Relaxed structures: Im-3m Na(100) on Fm-3m Th(111)

3 cells of Na(100) on 5 of Th(111), with [01-1] along [1-21]; the film is strained by +4.0% and +0.0% in the plane and −1.9% along its normal. The learned potential PET-MAD placed the film on the substrate, for up to three pairs of terminations. DFT then relaxed up to 6 Å on each side of the interface, with the rest of the substrate held and the rest of the film rigid, and the same atoms of each slab alone.

The interface (Na18Th20), relaxed in r2SCAN+rVV10:
38
Lattice="0 6.1505 0 -8.8775 -3.0753 0 0 0 34.56" pbc="T T F"
Th -7.102 0.036 6.751
Th -3.551 0.036 6.751
Th 0 0.036 6.751
Th -5.326 3.111 6.751
Th -1.775 3.111 6.751
Th -7.102 -2.043 9.502
Th -5.327 1.033 9.502
Th -1.776 1.033 9.502
Th -3.551 4.108 9.502
Th 0 4.108 9.502
Th -5.342 -1.038 12.348
Th -7.085 2.034 12.343
Th -3.534 2.059 12.343
Th -1.777 5.117 12.303
Th -0.011 2.061 12.352
Th -8.863 -3.066 15.111
Th -3.544 0.015 15.123
Th -7.086 -0.052 15.27
Th -5.296 3.024 15.251
Th -1.748 3.151 15.265
Na -4.737 -1.257 18.312
Na -1.731 1.101 18.263
Na -7.591 1.9 18.305
Na -4.646 1.764 19.944
Na -1.722 4.295 19.939
Na -7.688 -1.245 19.954
Na -4.695 -1.396 22.104
Na -1.731 1.423 22.112
Na -7.637 1.712 22.104
Na -7.648 -1.468 24.203
Na -4.689 1.607 24.203
Na -1.73 4.683 24.203
Na -4.701 -1.483 26.244
Na -7.66 1.593 26.244
Na -1.742 1.593 26.244
Na -7.66 -1.479 28.292
Na -4.701 1.597 28.292
Na -1.742 4.672 28.292

The strained slab of Im-3m Na(100) alone (Na18), relaxed in r2SCAN+rVV10:
18
Lattice="0 6.1505 0 -8.8775 -3.0753 0 0 0 24" pbc="T T F"
Na -4.71 -1.396 6.902
Na -7.666 1.676 6.889
Na -1.76 1.676 6.899
Na -7.678 -1.385 8.983
Na -4.713 1.675 8.99
Na -1.748 4.751 8.985
Na -4.717 -1.397 10.985
Na -7.675 1.688 10.988
Na -1.754 1.678 10.993
Na -7.677 -1.395 13.022
Na -4.718 1.68 13.022
Na -1.758 4.756 13.022
Na -4.73 -1.41 15.062
Na -7.689 1.666 15.062
Na -1.77 1.666 15.062
Na -7.689 -1.406 17.111
Na -4.729 1.67 17.111
Na -1.77 4.745 17.111
